Relaxed structures: Pnma IrSi(011) on P-6m2 WC(10-10)

2 cells of IrSi(011) on 10 of WC(10-10), with [100] along [0001]; the film is strained by +3.2% and +2.5% in the plane and −2.7% along its normal. The learned potential PET-MAD placed the film on the substrate, for up to three pairs of terminations. DFT then relaxed up to 6 Å on each side of the interface, with the rest of the substrate held and the rest of the film rigid, and the same atoms of each slab alone.

The interface (50 C, 32 Ir, 32 Si and 50 W atoms), relaxed in r2SCAN+rVV10:
164
Lattice="5.6658 0 0 0 14.5245 0 0 0 35.84" pbc="T T F"
W 2.83 0 6.97
W 5.663 0 6.97
W 2.83 2.905 6.97
W 5.663 2.905 6.97
W 2.83 5.809 6.97
W 5.663 5.809 6.97
W 2.83 8.714 6.97
W 5.663 8.714 6.97
W 2.83 11.619 6.97
W 5.663 11.619 6.97
C 1.413 1.452 7.696
C 4.246 1.452 7.696
C 1.413 4.357 7.696
C 4.246 4.357 7.696
C 1.413 7.262 7.696
C 4.246 7.262 7.696
C 1.413 10.167 7.696
C 4.246 10.167 7.696
C 1.413 13.072 7.696
C 4.246 13.072 7.696
W 2.831 1.452 9.4
W 5.664 1.452 9.4
W 2.831 4.357 9.4
W 5.664 4.357 9.4
W 2.831 7.262 9.4
W 5.664 7.262 9.4
W 2.831 10.167 9.4
W 5.664 10.167 9.4
W 2.831 13.072 9.4
W 5.664 13.072 9.4
C 1.411 0 10.257
C 4.244 0 10.257
C 1.411 2.905 10.257
C 4.244 2.905 10.257
C 1.411 5.81 10.257
C 4.244 5.81 10.257
C 1.411 8.715 10.257
C 4.244 8.715 10.257
C 1.411 11.62 10.257
C 4.244 11.62 10.257
W 0 0 11.931
W 2.833 0 11.931
W 0 2.905 11.931
W 2.833 2.905 11.931
W 0 5.81 11.931
W 2.833 5.81 11.931
W 0 8.715 11.931
W 2.833 8.715 11.931
W 0 11.62 11.931
W 2.833 11.62 11.931
C 1.416 1.452 12.769
C 4.249 1.452 12.769
C 1.416 4.357 12.769
C 4.249 4.357 12.769
C 1.416 7.262 12.769
C 4.249 7.262 12.769
C 1.416 10.167 12.769
C 4.249 10.167 12.769
C 1.416 13.072 12.769
C 4.249 13.072 12.769
W 2.827 1.452 14.434
W 5.662 1.452 14.443
W 2.829 4.361 14.445
W 0.008 7.258 14.449
W 2.839 7.255 14.435
W 0.009 10.172 14.449
W 2.839 10.172 14.434
W 2.831 13.068 14.445
W 5.665 4.357 14.452
W 0 13.071 14.453
C 1.403 2.907 15.282
C 4.244 2.908 15.255
C 1.416 5.806 15.302
C 4.263 5.808 15.294
C 1.403 8.714 15.254
C 4.275 8.715 15.263
C 1.418 11.62 15.299
C 4.266 11.622 15.297
C 1.404 14.519 15.281
C 4.246 14.52 15.257
W 2.823 2.91 16.905
W 2.855 8.716 16.878
W 2.824 14.518 16.906
W 5.645 2.908 16.967
W 2.861 5.824 16.959
W 5.659 5.815 16.995
W 0.037 8.712 16.961
W 0.001 11.611 16.998
W 2.862 11.609 16.953
W 5.646 14.52 16.963
C 4.191 1.455 17.583
C 1.375 1.446 17.693
C 4.258 4.324 17.689
C 1.419 7.258 17.698
C 4.246 7.275 17.683
C 1.419 10.164 17.718
C 4.243 10.151 17.68
C 4.267 13.115 17.731
C 1.45 4.323 17.776
C 1.453 13.092 17.751
Si 3.431 1.464 19.246
Si 3.142 8.69 19.288
Si 2.332 5.063 19.395
Si 2.323 12.342 19.371
Ir 1.397 2.903 19.512
Ir 1.423 14.498 19.51
Ir 4.2 6.549 19.654
Ir 4.165 10.834 19.69
Ir 4.255 3.674 19.854
Ir 1.319 7.259 19.877
Ir 1.308 10.239 19.878
Ir 4.246 13.776 19.85
Si 5.186 8.678 20.729
Si 5.367 1.436 20.755
Si 0.341 5.034 20.792
Si 0.269 12.324 20.753
Si 3.098 10.357 21.841
Si 2.436 14.017 21.769
Si 3.131 3.108 21.883
Si 2.503 6.718 21.894
Ir 1.427 1.575 22.529
Ir 4.233 5.2 22.531
Ir 1.359 8.771 22.514
Ir 4.148 12.447 22.545
Ir 4.254 1.07 22.89
Ir 1.393 4.678 22.943
Ir 4.208 8.349 22.887
Ir 1.318 11.974 22.863
Si 5.234 10.428 23.55
Si 0.331 14.039 23.545
Si 5.28 3.139 23.558
Si 0.326 6.785 23.552
Si 2.431 0.938 24.657
Si 3.157 4.569 24.658
Si 2.431 8.201 24.657
Si 3.157 11.831 24.658
Ir 1.368 2.998 25.371
Ir 4.217 6.629 25.37
Ir 1.368 10.261 25.371
Ir 4.217 13.891 25.37
Ir 4.181 2.517 25.57
Ir 1.408 6.152 25.571
Ir 4.181 9.779 25.57
Ir 1.408 13.414 25.571
Si 0.298 0.968 26.3
Si 5.291 4.599 26.299
Si 0.298 8.23 26.3
Si 5.291 11.861 26.299
Si 2.48 2.366 27.538
Si 3.116 5.996 27.536
Si 2.48 9.629 27.538
Si 3.116 13.258 27.536
Ir 4.29 0.821 28.048
Ir 1.305 4.452 28.043
Ir 4.29 8.083 28.048
Ir 1.305 11.714 28.043
Ir 1.383 0.284 28.255
Ir 4.213 3.912 28.257
Ir 1.383 7.546 28.255
Ir 4.213 11.174 28.257
Si 0.339 2.37 28.891
Si 5.256 5.999 28.883
Si 0.339 9.632 28.891
Si 5.256 13.261 28.883

The strained slab of Pnma IrSi(011) alone (32 Ir and 32 Si atoms), relaxed in r2SCAN+rVV10:
64
Lattice="5.6658 0 0 0 14.5245 0 0 0 23.04" pbc="T T F"
Si 3.329 1.553 6.776
Si 2.623 5.184 6.776
Si 3.329 8.815 6.776
Si 2.623 12.446 6.776
Ir 4.407 3.621 7.346
Ir 1.545 7.252 7.346
Ir 4.407 10.883 7.346
Ir 1.545 14.514 7.346
Ir 1.639 3.114 7.595
Ir 4.314 6.745 7.595
Ir 1.639 10.376 7.595
Ir 4.314 14.007 7.595
Si 5.502 1.563 8.081
Si 0.45 5.194 8.082
Si 5.502 8.825 8.081
Si 0.45 12.456 8.082
Si 3.336 3.019 9.331
Si 2.616 6.65 9.331
Si 3.336 10.282 9.331
Si 2.616 13.913 9.331
Ir 1.548 1.476 10.079
Ir 4.404 5.107 10.079
Ir 1.548 8.738 10.079
Ir 4.404 12.369 10.079
Ir 4.389 0.979 10.248
Ir 1.564 4.611 10.249
Ir 4.389 8.241 10.248
Ir 1.564 11.873 10.249
Si 5.455 3.044 10.955
Si 0.498 6.675 10.956
Si 5.455 10.306 10.955
Si 0.498 13.938 10.956
Si 2.613 0.71 12.054
Si 3.34 4.34 12.055
Si 2.613 7.972 12.054
Si 3.34 11.602 12.055
Ir 1.55 2.77 12.768
Ir 4.4 6.401 12.767
Ir 1.55 10.032 12.768
Ir 4.4 13.663 12.767
Ir 4.363 2.289 12.967
Ir 1.59 5.923 12.969
Ir 4.363 9.551 12.967
Ir 1.59 13.185 12.969
Si 0.48 0.74 13.697
Si 5.473 4.37 13.697
Si 0.48 8.002 13.697
Si 5.473 11.633 13.697
Si 2.662 2.138 14.936
Si 3.298 5.767 14.934
Si 2.662 9.4 14.936
Si 3.298 13.03 14.934
Ir 4.472 0.593 15.446
Ir 1.487 4.223 15.44
Ir 4.472 7.855 15.446
Ir 1.487 11.485 15.44
Ir 1.566 0.056 15.652
Ir 4.395 3.683 15.654
Ir 1.566 7.318 15.652
Ir 4.395 10.946 15.654
Si 0.522 2.141 16.288
Si 5.438 5.771 16.281
Si 0.522 9.404 16.288
Si 5.438 13.033 16.281
